Relaxed point defects in Pb15TiO17 (Pmm2)

Each is one defect in a periodic cell, named by the atoms that it adds and removes. Nearby atoms may have rearranged, and its site needn't be the most stable one. Unless it was free, the lattice is the bulk crystal's, which may come from another functional.

O in place of one Ti atom (O69Pb60Ti3, charge -1, atomic moments summing to 0.9 μB), loosely relaxed in r2SCAN+rVV10:
132
Lattice="-7.6477 0 4.8946 7.6477 0 4.8946 0 32.8817 0" pbc="T T T"
Pb 0.003 24.591 0.033
Pb 0 28.737 0.022
Pb -0.001 32.873 0.027
Pb -0.001 4.153 0.053
Pb -0.002 8.314 0.084
Pb 0 12.477 0.055
O 0.007 16.443 1.277
Pb -1.928 14.742 2.45
Pb 1.929 14.748 2.444
Pb -1.869 18.362 2.491
Pb 1.876 18.368 2.493
Pb 1.906 26.638 2.55
Pb -1.911 30.805 2.547
Pb 1.912 30.806 2.544
Pb -1.915 2.077 2.559
Pb 1.913 2.079 2.559
Pb -1.929 6.229 2.571
Pb 1.927 6.229 2.571
Pb -1.905 10.424 2.603
Pb 1.905 10.422 2.602
Pb -1.945 22.457 2.572
Pb 1.951 22.456 2.576
Pb -1.904 26.638 2.551
O -1.913 0.007 3.645
O 1.912 0.008 3.643
O 0.003 18.627 3.629
O -1.917 24.579 3.642
O 1.92 24.578 3.641
O -1.904 28.743 3.633
O 1.906 28.744 3.631
O -1.918 4.14 3.658
O 1.917 4.141 3.66
O -5.714 8.292 3.719
O -1.911 8.281 3.66
O 1.908 8.278 3.662
O 5.714 8.293 3.715
O -5.731 12.391 3.691
O 5.729 12.39 3.697
O -1.814 12.463 3.72
O 1.813 12.459 3.714
O -2.05 20.484 3.71
O 2.052 20.484 3.724
O -3.83 2.074 3.831
O -0.001 2.077 3.831
O 3.827 2.075 3.832
O -0.002 6.199 3.82
O -3.873 14.524 3.803
O 3.871 14.526 3.808
O -5.785 16.359 3.77
O 5.786 16.359 3.772
O -2.156 16.499 3.76
O 2.16 16.505 3.753
O 0.001 22.485 3.795
O -3.899 22.564 3.819
O 3.9 22.564 3.828
O -3.82 26.677 3.808
O 0.001 26.66 3.835
O 3.82 26.677 3.808
O -3.818 30.817 3.826
O 0 30.821 3.819
O 3.818 30.817 3.823
O -3.822 6.212 3.876
O 3.82 6.213 3.875
O -0.002 10.303 3.889
O -3.787 10.382 3.88
O 3.784 10.38 3.879
O -4.013 18.308 3.967
O 4.019 18.31 3.972
O 0.001 14.769 4.301
Ti -3.9 16.415 4.458
Ti 3.902 16.417 4.459
Pb -3.826 -0.002 4.918
Pb -0.001 -0.003 4.917
Pb 3.823 -0.003 4.917
Pb -3.823 4.142 4.94
Pb -0.002 4.147 4.926
Pb 3.82 4.144 4.942
Pb -0.002 8.255 4.943
Pb -3.79 12.505 4.924
Pb 3.785 12.505 4.924
O 0.011 16.058 4.902
Pb -3.912 20.431 4.926
Pb -0.002 20.405 4.892
Pb 3.917 20.43 4.934
Pb 0.001 24.541 4.9
Pb -3.839 24.581 4.909
Pb 3.839 24.582 4.913
Pb -3.819 28.723 4.911
Pb 0.001 28.727 4.913
Pb 3.82 28.724 4.909
Pb -3.795 8.311 4.963
Pb 3.793 8.311 4.962
Pb 0.001 12.295 5.035
O -0.009 16.014 6.224
O -3.862 16.223 6.214
O 3.861 16.228 6.216
Pb -1.936 14.433 7.305
Pb 1.933 14.434 7.302
Pb -1.95 18.359 7.329
Pb 1.953 18.357 7.328
Pb -1.889 22.536 7.423
Pb 1.889 22.535 7.418
Pb -1.902 26.661 7.439
Pb 1.904 26.663 7.438
Pb -1.914 30.807 7.441
Pb 1.916 30.807 7.442
Pb -1.906 2.081 7.46
Pb 1.905 2.081 7.46
Pb -1.915 6.24 7.499
Pb 1.914 6.241 7.499
Pb -1.923 10.37 7.514
Pb 1.922 10.367 7.514
O -1.866 20.455 8.438
O 1.868 20.453 8.436
O -1.912 0.004 8.541
O 1.911 0.003 8.541
O -1.884 24.64 8.538
O 1.885 24.639 8.532
O -1.917 28.756 8.536
O 1.919 28.757 8.539
O -1.908 4.148 8.566
O 1.907 4.148 8.565
O 0 18.245 8.65
O -0.001 2.075 8.744
O 0 14.526 8.732
O 0.001 22.545 8.736
O 0.001 26.705 8.724
O 0 30.818 8.708
O -0.001 6.231 8.767
O 0 10.334 8.767
Ti 0 16.393 9.317
Pb 0.002 20.4 9.733

O in place of one Pb atom (O69Pb59Ti4, charge -2), loosely relaxed in r2SCAN+rVV10:
132
Lattice="-7.6477 0 4.8946 7.6477 0 4.8946 0 32.8817 0" pbc="T T T"
Pb 0.011 4.147 0.023
Pb 0.015 20.406 0.018
Pb -0.003 24.569 0.03
Pb -0.003 28.723 0.018
Pb 0.004 32.875 0.012
Pb -0.004 8.321 0.055
Pb -0.016 12.586 0.167
O -0.102 16.598 1.353
O 1.911 12.782 1.933
Pb -1.897 18.333 2.423
Pb 1.916 10.228 2.467
Pb -1.84 14.645 2.498
Pb 1.915 18.177 2.462
Pb 1.913 22.476 2.532
Pb -1.908 26.641 2.549
Pb 1.916 26.646 2.548
Pb -1.908 30.802 2.546
Pb 1.913 30.801 2.547
Pb -1.911 2.072 2.556
Pb 1.912 2.085 2.565
Pb -1.919 6.234 2.565
Pb 1.911 6.204 2.594
Pb -1.943 10.419 2.564
Pb -1.911 22.473 2.56
O 1.916 12.45 3.404
O -1.804 12.443 3.551
O 1.913 20.449 3.575
O -1.907 24.608 3.645
O 1.913 24.621 3.641
O -1.909 28.746 3.637
O 1.915 28.746 3.642
O -1.909 32.871 3.648
O 1.914 32.877 3.643
O -1.927 4.111 3.652
O 1.911 4.121 3.693
O 1.91 8.175 3.72
O -5.735 8.285 3.673
O -1.932 8.26 3.655
O -1.912 20.496 3.685
O 5.738 20.495 3.681
O -3.83 2.048 3.817
O -0.003 2.059 3.832
O 3.826 2.058 3.832
O -3.836 6.187 3.838
O 0.021 10.304 3.761
O 3.801 10.301 3.775
O -5.732 12.508 3.837
O -0.023 18.33 3.846
O 3.852 18.331 3.845
O 0.017 22.545 3.816
O 3.81 22.544 3.814
O -3.827 22.554 3.83
O -3.818 26.68 3.821
O 0.002 26.681 3.819
O 3.828 26.682 3.821
O -3.821 30.806 3.815
O 0.003 30.811 3.818
O 3.822 30.811 3.818
O -0.031 6.181 3.852
O 3.85 6.181 3.857
O -3.819 10.377 3.924
O -3.793 14.65 3.917
O -5.735 16.488 3.928
O -1.929 16.571 3.899
O 5.755 16.572 3.898
O -3.862 18.367 3.863
O -0.18 14.673 4.082
O 4.009 14.672 4.095
O 1.914 16.566 4.173
Ti -3.795 16.515 4.508
Ti 0.041 16.462 4.58
Ti 3.786 16.464 4.581
Pb 0.013 12.557 4.801
Pb 3.802 12.555 4.814
Pb -3.836 4.148 4.918
Pb -0.021 4.152 4.938
Pb 3.842 4.151 4.938
Pb -3.816 8.321 4.943
Pb -0.02 8.334 4.932
Pb 3.835 8.33 4.942
Pb -3.839 20.407 4.916
Pb 0.028 20.375 4.892
Pb 3.798 20.375 4.891
Pb -3.818 24.568 4.925
Pb 0.006 24.56 4.916
Pb 3.818 24.559 4.914
Pb -3.82 28.724 4.911
Pb 0.001 28.723 4.908
Pb 3.825 28.724 4.912
Pb -3.828 32.877 4.907
Pb 0.002 32.877 4.917
Pb 3.825 32.877 4.918
Pb -3.801 12.585 5.056
O -3.716 16.597 6.248
O -0.032 16.55 6.342
O 3.865 16.559 6.343
Pb -1.923 18.33 7.314
Pb 1.914 18.321 7.323
Pb -1.912 2.074 7.449
Pb 1.912 2.071 7.439
Pb -1.985 14.637 7.401
Pb 1.914 22.497 7.444
Pb -1.913 26.639 7.438
Pb 1.913 26.641 7.448
Pb -1.913 30.801 7.44
Pb 1.914 30.796 7.44
Pb -1.906 6.238 7.47
Pb 1.91 6.261 7.459
Pb -1.88 10.418 7.47
Pb 1.913 14.575 7.458
Pb -1.907 22.474 7.454
Pb 1.911 10.493 7.571
O -1.898 4.111 8.548
O 1.911 4.118 8.525
O -2.028 12.439 8.462
O 1.913 20.5 8.521
O -1.915 24.608 8.539
O -1.913 28.745 8.532
O 1.913 28.741 8.54
O -1.913 32.87 8.54
O 1.913 32.864 8.529
O -1.894 8.263 8.565
O 1.913 24.623 8.556
O 0.005 2.046 8.712
O 0.011 6.189 8.738
O 0.006 22.555 8.725
O -0.006 26.68 8.714
O -0.001 30.805 8.708
O -0.002 10.377 8.825
O -0.03 14.649 8.811
O 0.041 18.365 8.754
Ti -0.026 16.516 9.401

O in place of one Pb atom (O69Pb59Ti4, charge -4), loosely relaxed in r2SCAN+rVV10:
132
Lattice="-7.6477 0 4.8946 7.6477 0 4.8946 0 32.8817 0" pbc="T T T"
Pb -0.004 28.723 0.024
Pb 0.037 4.131 0.147
Pb 0.052 8.398 0.081
Pb -0.001 32.851 0.084
O 1.853 11.956 1.223
O -0.047 16.655 1.222
Pb 1.914 18.172 2.296
Pb -1.887 18.32 2.279
Pb 1.913 22.511 2.449
Pb -1.772 14.56 2.494
Pb -1.908 22.509 2.474
Pb -1.908 26.669 2.519
Pb 1.915 26.672 2.522
Pb -1.923 2.077 2.638
Pb 1.913 2.109 2.634
Pb -1.834 10.394 2.628
Pb -1.908 30.814 2.571
Pb 1.914 30.814 2.568
Pb -1.935 6.212 2.683
Pb 1.915 6.308 2.809
Pb 1.932 10.408 2.871
O -1.614 12.453 3.399
O 1.912 20.527 3.481
O -1.907 20.559 3.572
O -1.905 24.657 3.604
O 1.914 24.666 3.601
O -5.734 4.023 3.733
O -3.837 18.443 3.727
O -0.005 18.392 3.704
O 3.831 18.4 3.702
O -3.818 22.615 3.743
O 0.014 22.608 3.73
O 3.812 22.607 3.727
O -1.907 28.751 3.65
O 1.914 28.752 3.651
O -5.732 32.818 3.722
O -1.905 32.838 3.708
O 1.913 32.849 3.69
O 5.732 32.84 3.709
O -1.947 4.04 3.787
O 5.779 4.032 3.798
O 1.908 4.092 3.787
O 5.798 8.138 3.782
O -1.976 8.161 3.777
O -3.82 10.377 3.849
O -3.821 14.746 3.759
O -5.735 16.607 3.801
O -1.908 16.645 3.825
O 5.737 16.664 3.823
O -3.819 26.709 3.789
O 0.001 26.71 3.787
O 3.827 26.71 3.788
O -3.815 30.793 3.839
O 0.005 30.798 3.836
O 3.821 30.799 3.836
O -3.833 1.986 3.903
O 0 2.017 3.892
O 3.824 2.019 3.892
O -3.874 6.115 3.942
O -0.078 6.104 3.982
O 3.903 6.087 3.973
O 1.915 16.622 4.019
O -0.14 10.231 4.106
O 4.011 14.731 4.135
O 1.921 7.999 4.214
O 4.026 10.232 4.185
O 1.929 12.196 4.179
O -0.169 14.713 4.152
Ti -3.797 16.565 4.369
Ti 0.045 16.514 4.495
Ti 3.787 16.522 4.494
Pb -3.821 20.409 4.823
Pb 0.028 20.369 4.78
Pb 3.796 20.373 4.782
Pb -7.564 12.532 4.943
Pb -3.816 24.576 4.882
Pb 0.007 24.568 4.869
Pb 3.82 24.567 4.868
Pb -3.818 28.721 4.92
Pb 0.003 28.722 4.916
Pb 3.824 28.723 4.916
Pb -3.854 4.136 5.033
Pb -0.019 4.128 5.049
Pb 3.839 4.125 5.047
Pb -3.881 8.388 4.978
Pb -3.969 12.53 4.977
Pb -0.079 12.546 5.034
Pb 3.933 12.558 5.019
Pb -3.818 32.854 4.981
Pb 0.008 32.866 4.965
Pb 3.817 32.866 4.966
Pb -0.113 8.278 5.18
Pb 3.947 8.26 5.197
O -3.771 16.656 6.121
O 0.003 16.737 6.248
O 3.834 16.736 6.249
Pb -1.929 18.334 7.176
Pb 1.917 18.36 7.179
Pb 1.913 14.637 7.274
Pb 1.911 10.474 7.421
Pb -2.058 14.583 7.356
Pb -1.91 22.509 7.369
Pb 1.914 22.525 7.371
Pb -1.912 26.668 7.412
Pb 1.913 26.67 7.419
Pb 1.914 2.046 7.517
Pb -1.896 2.077 7.532
Pb 1.907 6.211 7.528
Pb -2.013 10.369 7.515
Pb -1.913 30.815 7.465
Pb 1.915 30.81 7.473
Pb -1.878 6.196 7.586
O -2.278 12.456 8.198
O 1.898 12.552 8.342
O 1.906 8.254 8.531
O -1.913 20.559 8.469
O 1.916 20.576 8.463
O -1.915 24.656 8.498
O 1.915 24.664 8.514
O -1.913 28.752 8.543
O -0.009 14.749 8.64
O 0.025 18.448 8.618
O -0.002 22.614 8.638
O 1.914 28.749 8.554
O -0.032 10.375 8.712
O -0.004 26.709 8.683
O -0.005 30.794 8.73
O 0.014 1.982 8.798
O 0.055 6.114 8.859
Ti -0.026 16.567 9.259
Pb 0.003 20.409 9.717
Pb -0.004 24.576 9.772

O in place of one Pb atom (O69Pb59Ti4, charge -1, atomic moments summing to 0.9 μB), loosely relaxed in r2SCAN+rVV10:
132
Lattice="-7.6477 0 4.8946 7.6477 0 4.8946 0 32.8817 0" pbc="T T T"
Pb 0.005 0.001 0.033
Pb -0.015 4.181 0.021
Pb 0.008 20.396 0.037
Pb -0.007 24.555 0.04
Pb 0 28.712 0.035
Pb 0.016 12.556 0.07
O -0.144 16.478 1.351
O 2.076 13.448 2.202
Pb 1.895 10.223 2.426
Pb -1.909 18.329 2.438
Pb -1.829 14.644 2.454
Pb 1.921 18.139 2.458
Pb 1.91 22.464 2.535
Pb -1.914 2.079 2.563
Pb 1.912 2.082 2.58
Pb 1.902 6.187 2.559
Pb -1.902 6.262 2.563
Pb -1.931 10.442 2.579
Pb -1.912 22.461 2.574
Pb -1.909 26.633 2.569
Pb 1.913 26.636 2.57
Pb -1.911 30.799 2.572
Pb 1.913 30.8 2.574
O 2.016 12.608 3.263
O 1.912 20.399 3.548
O -1.913 4.161 3.631
O 1.897 8.255 3.586
O -1.908 24.58 3.648
O 1.912 24.592 3.647
O -1.916 0.005 3.659
O 1.913 0.009 3.66
O 1.908 4.14 3.693
O -1.886 8.343 3.661
O 3.712 10.398 3.746
O -1.913 12.409 3.725
O 5.706 12.408 3.679
O -1.914 20.447 3.682
O 5.744 20.449 3.682
O -5.734 24.595 3.673
O -1.911 28.74 3.656
O 1.913 28.738 3.66
O -3.827 2.088 3.841
O -0.009 2.08 3.846
O -3.809 6.246 3.827
O 3.81 6.23 3.845
O -3.844 10.377 3.848
O 0.096 10.414 3.78
O -0.021 18.272 3.836
O 3.856 18.287 3.834
O 0.015 22.505 3.827
O 3.808 22.504 3.821
O -3.818 26.662 3.845
O -0.002 26.664 3.844
O 3.826 26.663 3.845
O -3.828 30.812 3.844
O 0.001 30.815 3.847
O 3.825 30.815 3.848
O 3.829 2.081 3.852
O -0.004 6.226 3.854
O -3.805 14.605 3.884
O -1.924 16.497 3.865
O 5.758 16.521 3.858
O -3.846 18.315 3.882
O -3.826 22.516 3.85
O -0.157 14.606 4.03
O -5.734 16.447 3.954
O 4.042 14.622 4.106
O 1.924 16.508 4.153
Ti -3.794 16.458 4.509
Ti 0.049 16.415 4.552
Ti 3.797 16.431 4.568
Pb -3.829 0 4.926
Pb -0.003 0 4.932
Pb 3.826 -0.001 4.936
Pb -3.82 4.174 4.918
Pb -0.021 4.161 4.94
Pb 3.836 4.166 4.94
Pb -3.827 8.339 4.918
Pb 7.627 8.348 4.897
Pb 0.012 8.351 4.915
Pb 3.799 8.357 4.901
Pb -3.882 12.554 4.942
Pb -0.024 12.561 4.868
Pb 3.845 12.555 4.892
Pb -3.827 20.395 4.932
Pb 0.039 20.352 4.876
Pb 3.788 20.358 4.876
Pb 0.005 24.543 4.92
Pb 3.818 24.541 4.92
Pb -3.816 24.555 4.936
Pb -3.824 28.715 4.93
Pb 0 28.715 4.932
Pb 3.826 28.714 4.932
O -3.678 16.494 6.249
O -0.033 16.473 6.308
O 3.882 16.499 6.326
Pb -1.904 18.336 7.33
Pb -1.937 6.259 7.449
Pb -1.914 10.444 7.449
Pb -2.015 14.64 7.364
Pb 1.911 14.623 7.371
Pb 1.915 18.329 7.371
Pb -1.914 2.078 7.463
Pb 1.909 2.092 7.463
Pb 1.909 6.261 7.452
Pb 1.908 10.431 7.463
Pb -1.908 22.462 7.467
Pb 1.914 22.48 7.467
Pb -1.914 26.632 7.462
Pb 1.913 26.629 7.468
Pb -1.91 30.799 7.467
Pb 1.911 30.794 7.462
O 1.911 0.011 8.538
O -1.921 4.164 8.525
O -1.957 8.342 8.534
O 1.909 8.294 8.546
O 1.891 12.483 8.536
O 1.915 20.453 8.54
O -1.915 24.579 8.543
O -1.911 28.739 8.549
O -1.908 0.005 8.557
O 1.908 4.175 8.555
O 1.913 28.73 8.551
O -0.003 2.091 8.741
O -0.029 6.249 8.71
O -0.001 10.381 8.725
O 0.005 22.518 8.745
O -0.006 26.661 8.737
O 0.004 30.811 8.742
O -0.028 14.605 8.766
O 0.036 18.317 8.778
Ti -0.029 16.457 9.399

O in place of one Pb atom (O69Pb59Ti4, charge -3, atomic moments summing to 0.9 μB), loosely relaxed in r2SCAN+rVV10:
132
Lattice="-7.6477 0 4.8946 7.6477 0 4.8946 0 32.8817 0" pbc="T T T"
Pb -0.002 28.743 0.022
Pb -0.006 0.017 0.07
Pb 0.006 4.199 0.103
Pb 0.12 8.54 0.09
O -0.079 16.632 1.286
Pb -1.896 18.302 2.344
Pb 1.913 18.175 2.386
Pb -1.819 14.559 2.548
Pb -1.907 22.497 2.517
Pb 1.915 22.494 2.493
Pb -1.909 26.672 2.539
Pb 1.914 26.675 2.537
Pb -1.918 2.119 2.621
Pb 1.912 2.126 2.601
Pb -1.941 6.287 2.645
Pb -1.805 10.43 2.617
Pb -1.909 30.835 2.571
Pb 1.913 30.832 2.563
Pb 1.912 6.308 2.673
Pb 1.924 10.436 2.954
O 1.913 20.472 3.517
O -1.913 20.517 3.604
O -1.905 24.635 3.614
O 1.914 24.644 3.606
O -1.905 28.76 3.646
O 1.914 28.761 3.648
O 1.912 -0.002 3.669
O -5.734 4.087 3.728
O -1.917 4.118 3.737
O 5.742 4.112 3.737
O 1.909 4.151 3.71
O -1.898 8.294 3.681
O 5.71 8.285 3.666
O -3.766 10.414 3.708
O -1.876 12.464 3.687
O 5.696 12.469 3.673
O -5.732 32.868 3.711
O -1.903 32.877 3.687
O 5.731 32.878 3.687
O -1.925 16.573 3.845
O 5.751 16.578 3.847
O -0.029 18.346 3.776
O 3.855 18.347 3.773
O -3.848 18.382 3.788
O -3.823 22.578 3.781
O 0.016 22.569 3.771
O 3.813 22.568 3.77
O -3.82 26.706 3.807
O 0.002 26.707 3.806
O 3.825 26.707 3.808
O -3.815 30.822 3.845
O 0.005 30.819 3.839
O 3.821 30.821 3.836
O -3.819 2.049 3.895
O 0.007 2.064 3.876
O 3.815 2.063 3.873
O -3.857 6.176 3.895
O -0.023 6.191 3.924
O 3.845 6.18 3.92
O 1.918 8.236 3.905
O 1.913 12.455 3.879
O -3.814 14.656 3.856
O -5.735 16.527 3.873
O -0.074 10.355 4.086
O 3.917 10.354 4.119
O -0.169 14.683 4.118
O 3.999 14.689 4.116
O 1.913 16.598 4.104
Ti -3.797 16.52 4.439
Ti 0.041 16.481 4.536
Ti 3.786 16.483 4.536
Pb -3.829 20.401 4.848
Pb 0.021 20.373 4.816
Pb 3.805 20.372 4.815
Pb 0.008 0.018 4.949
Pb 3.818 0.019 4.948
Pb -7.572 12.432 4.912
Pb -3.905 12.443 4.913
Pb -3.818 24.581 4.885
Pb 0.008 24.573 4.874
Pb 3.819 24.573 4.873
Pb -3.818 28.742 4.916
Pb 0.004 28.742 4.92
Pb 3.823 28.744 4.918
Pb -3.813 0.016 4.967
Pb -3.829 4.201 4.997
Pb -0.006 4.174 4.994
Pb 3.828 4.17 4.991
Pb -3.956 8.536 4.984
Pb -0.011 12.612 5.033
Pb 3.837 12.616 5.026
Pb -0.099 8.291 5.068
Pb 3.928 8.279 5.074
O -5.768 10.255 5.651
O -3.738 16.633 6.178
O -0.016 16.623 6.296
O 3.848 16.626 6.296
Pb -1.923 18.305 7.238
Pb 1.915 18.326 7.257
Pb 1.909 10.434 7.394
Pb -2.001 14.562 7.436
Pb 1.91 14.624 7.364
Pb -1.909 22.497 7.409
Pb 1.914 22.516 7.405
Pb -1.911 26.671 7.437
Pb 1.914 26.675 7.437
Pb -1.905 2.116 7.512
Pb 1.915 2.095 7.523
Pb 1.911 6.235 7.512
Pb -1.884 6.28 7.535
Pb -2.031 10.429 7.507
Pb -1.91 30.837 7.465
Pb 1.916 30.839 7.477
O 1.908 12.505 8.427
O 1.906 8.3 8.465
O -1.908 20.516 8.498
O 1.914 20.523 8.47
O -1.914 24.634 8.51
O 1.914 24.646 8.519
O -1.913 28.763 8.54
O 1.914 28.763 8.549
O -0.073 10.411 8.591
O 0.03 18.383 8.682
O 0.003 22.579 8.676
O -0.001 26.706 8.703
O -0.004 30.823 8.738
O -0.002 2.048 8.785
O 0.029 6.169 8.786
O -0.01 14.659 8.751
Ti -0.025 16.521 9.335
Pb 0.008 20.402 9.74
Pb -0.001 24.58 9.779

Ti in place of one O atom (O67Pb60Ti5, charge +2), loosely relaxed in r2SCAN+rVV10:
132
Lattice="-7.6477 0 4.8946 7.6477 0 4.8946 0 32.8817 0" pbc="T T T"
Pb -0.04 4.103 0.047
Pb 0.014 20.476 0.045
Pb 0.007 24.607 0.074
Pb 0.003 28.724 0.062
Pb -0.001 32.844 0.059
O -0.061 16.315 1.294
Pb -1.487 10.521 1.749
Pb -1.875 14.804 2.241
Pb 1.866 10.366 2.414
Pb 1.881 14.615 2.441
Pb -1.908 2.003 2.541
Pb 1.947 18.412 2.479
Pb -1.883 18.485 2.474
Pb 1.908 2.025 2.594
Pb -1.894 22.544 2.603
Pb 1.935 22.554 2.588
Pb -1.903 26.656 2.586
Pb 1.924 26.66 2.586
Pb -1.918 30.771 2.555
Pb 1.921 30.774 2.567
Pb 1.802 6.144 2.682
Pb -1.894 6.197 2.746
O -1.882 4.145 3.649
O 3.881 10.392 3.643
O 1.788 12.337 3.597
O 1.946 20.432 3.648
O -1.917 32.861 3.647
O -5.744 4.116 3.711
O 1.856 4.136 3.75
O 5.703 4.13 3.655
O 1.832 8.407 3.703
O -3.744 14.668 3.745
O -5.728 20.436 3.668
O -1.885 20.454 3.712
O -5.728 24.585 3.692
O -1.898 24.578 3.696
O 1.929 24.59 3.694
O 5.747 24.585 3.685
O -5.736 28.729 3.672
O -1.912 28.728 3.666
O 1.917 28.726 3.673
O 5.739 28.732 3.68
O 1.91 32.869 3.66
O 5.719 32.871 3.698
O -0.018 2.031 3.846
O -3.812 2.059 3.818
O 3.782 6.242 3.791
O 3.838 14.612 3.751
O 5.759 16.441 3.844
O -1.874 16.499 3.812
O 0.035 18.329 3.848
O -3.831 30.801 3.84
O 0 30.794 3.828
O 3.798 2.081 3.889
O -3.828 6.144 3.884
O -0.031 14.609 3.88
O 1.918 16.436 3.918
O -5.692 16.461 3.883
O -3.791 18.339 3.853
O 3.838 18.276 3.853
O -3.817 22.513 3.874
O 0.03 22.514 3.875
O 3.84 22.515 3.876
O -3.816 26.654 3.864
O 0.008 26.657 3.865
O 3.836 26.658 3.866
O 3.818 30.798 3.864
O -0.034 6.252 4.105
O -1.912 12.063 4.162
Ti -2.367 10.217 4.272
O -4.146 10.291 4.42
Ti 3.868 16.433 4.435
Ti -3.79 16.508 4.448
O -2.01 8.392 4.458
Ti 0.013 16.51 4.479
Pb 3.898 8.38 4.816
Pb 3.916 12.391 4.785
Pb 0.044 20.486 4.947
Pb 3.841 20.471 4.932
Pb -3.822 28.725 4.948
Pb 0 28.726 4.945
Pb -3.824 32.834 4.93
Pb -0.012 32.816 4.936
Pb -3.826 4.014 4.96
Pb -0.036 3.982 5.02
Pb 3.825 4.129 4.95
Pb 0.133 12.726 5.015
Pb -4.012 12.849 4.997
Pb -3.817 20.489 4.954
Pb -3.816 24.609 4.971
Pb 0.016 24.609 4.972
Pb 3.839 24.608 4.971
Pb 3.823 28.721 4.958
Pb 3.803 32.836 4.963
Pb -4.192 7.887 5.236
Pb 0.192 8.128 5.208
O 3.99 16.342 6.197
O -3.786 16.414 6.19
O -0.012 16.501 6.218
Pb -1.895 14.635 7.232
Pb 1.991 14.68 7.212
Pb -1.823 10.42 7.349
Pb -1.943 6.126 7.406
Pb 1.905 6.085 7.445
Pb 2.115 10.356 7.444
Pb -1.888 18.416 7.359
Pb 1.928 18.438 7.377
Pb -1.942 2.008 7.491
Pb 1.888 2.018 7.467
Pb -1.898 22.543 7.488
Pb 1.924 22.549 7.485
Pb -1.902 26.664 7.482
Pb 1.918 26.659 7.482
Pb -1.918 30.783 7.483
Pb 1.901 30.777 7.465
O -1.872 8.313 8.342
O 2.084 12.524 8.319
O -1.831 12.488 8.36
O 1.921 8.176 8.496
O 0.143 10.394 8.541
O 1.905 0.001 8.556
O 0.05 14.666 8.581
O -1.896 20.432 8.569
O -0.031 6.179 8.689
O 0.025 18.295 8.747
O -0.022 2.07 8.751
O 0.011 22.514 8.768
O 0.007 26.659 8.763
O -0.002 30.807 8.754
Ti 0.023 16.446 9.319
Pb 0.084 12.51 9.6
Pb -0.034 8.294 9.657

Ti in place of one O atom (O67Pb60Ti5, charge +4), loosely relaxed in r2SCAN+rVV10:
132
Lattice="-7.6477 0 4.8946 7.6477 0 4.8946 0 32.8817 0" pbc="T T T"
Pb -0.009 20.471 0.027
Pb -0.001 28.706 0.036
Pb -0.023 8.203 0.103
Pb -0.025 12.553 0.056
Pb -0.003 24.605 0.061
O -0.004 16.291 1.318
Pb 2.09 10.672 2.105
Pb 1.932 14.823 2.19
Pb -1.947 14.853 2.174
Pb -1.92 6.026 2.319
Pb -2.057 10.443 2.251
Pb -1.938 1.92 2.448
Pb 1.97 6.049 2.399
Pb 1.957 1.914 2.457
Pb -1.929 18.513 2.524
Pb 1.922 18.502 2.526
Pb -1.908 30.735 2.531
Pb 1.908 30.738 2.532
Pb -1.919 22.538 2.623
Pb 1.915 22.541 2.622
Pb -1.915 26.642 2.581
Pb 1.914 26.643 2.582
O -1.905 4.137 3.459
O 1.931 4.126 3.469
O 0.026 6.242 3.516
O 3.779 10.312 3.577
O -3.808 10.401 3.607
O -0.014 14.644 3.627
O -1.915 32.861 3.612
O 1.917 32.851 3.624
O 0.006 2.046 3.691
O -5.581 4.287 3.653
O 5.734 8.307 3.727
O 5.704 12.406 3.674
O -5.716 12.473 3.738
O 1.933 20.432 3.747
O -1.922 24.566 3.696
O 1.918 24.569 3.697
O 5.739 24.574 3.672
O -1.915 28.725 3.658
O 1.917 28.728 3.659
O -3.801 2.072 3.812
O 3.789 2.058 3.847
O 5.598 4.232 3.803
O -3.514 6.527 3.779
O -5.728 8.33 3.759
O -1.215 9.038 3.836
O -3.7 14.56 3.799
O 1.895 16.441 3.814
O -1.907 16.467 3.814
O -1.939 20.433 3.755
O -3.839 30.802 3.795
O -0.002 30.795 3.827
O 3.846 30.802 3.79
O 3.488 6.513 3.939
O -1.227 11.713 3.931
O 3.666 14.481 3.86
O -5.717 16.333 3.94
O -3.844 18.249 3.894
O 3.82 18.233 3.908
O 0.003 18.332 3.894
O -3.855 22.49 3.885
O -0.002 22.491 3.895
O 3.844 22.495 3.892
O -0.001 26.646 3.858
O -3.833 26.651 3.858
O 3.832 26.654 3.856
O 1.484 11.843 4.03
O 5.677 16.318 3.951
Ti 0.228 10.325 4.144
Ti -0.009 16.496 4.417
Ti -3.808 16.42 4.472
Ti 3.783 16.404 4.482
O 1.394 8.996 4.643
Pb 0.005 3.987 4.75
Pb -3.734 12.435 4.832
Pb 3.774 12.391 4.843
Pb 3.695 4.022 4.95
Pb -3.725 4.063 4.871
Pb -7.61 4.187 4.881
Pb -3.787 8.44 4.871
Pb -3.834 28.717 4.927
Pb 0.001 28.706 4.941
Pb 3.839 28.716 4.924
Pb -3.822 32.808 4.892
Pb -0.001 32.811 4.891
Pb 3.828 32.796 4.903
Pb 3.778 8.457 4.976
Pb -3.871 20.485 4.968
Pb -0.002 20.499 5.002
Pb 3.854 20.487 4.969
Pb -3.842 24.606 4.964
Pb -0.002 24.609 4.971
Pb 3.836 24.609 4.967
Pb -0.204 7.533 5.243
Pb -0.035 13.177 5.179
O -0.015 16.265 6.139
O -3.874 16.322 6.236
O 3.854 16.347 6.242
Pb 1.925 2.044 7.437
Pb -2.018 14.537 7.368
Pb 1.987 14.538 7.37
Pb -1.946 18.385 7.401
Pb 1.917 18.386 7.397
Pb -1.891 30.766 7.426
Pb 1.9 30.758 7.427
Pb -1.928 2.076 7.476
Pb 2.003 6.278 7.493
Pb -1.792 10.344 7.492
Pb 1.748 10.423 7.519
Pb -1.918 22.544 7.482
Pb 1.905 22.543 7.481
Pb -1.909 26.648 7.461
Pb 1.909 26.647 7.463
Pb -2.097 6.217 7.594
O 1.901 0.037 8.497
O -1.89 0.051 8.506
O -1.911 20.384 8.548
O 1.889 20.384 8.548
O -1.897 28.733 8.529
O 1.901 28.73 8.535
O -0.01 6.222 8.609
O -0.021 14.561 8.649
O 1.902 24.571 8.566
O 0.02 2.214 8.687
O -0.022 18.182 8.735
O -0.001 26.646 8.744
O 0.002 30.82 8.737
O -0.008 22.487 8.766
O -0.014 10.378 8.983
Ti -0.011 16.384 9.332
Pb 0.007 32.846 9.782
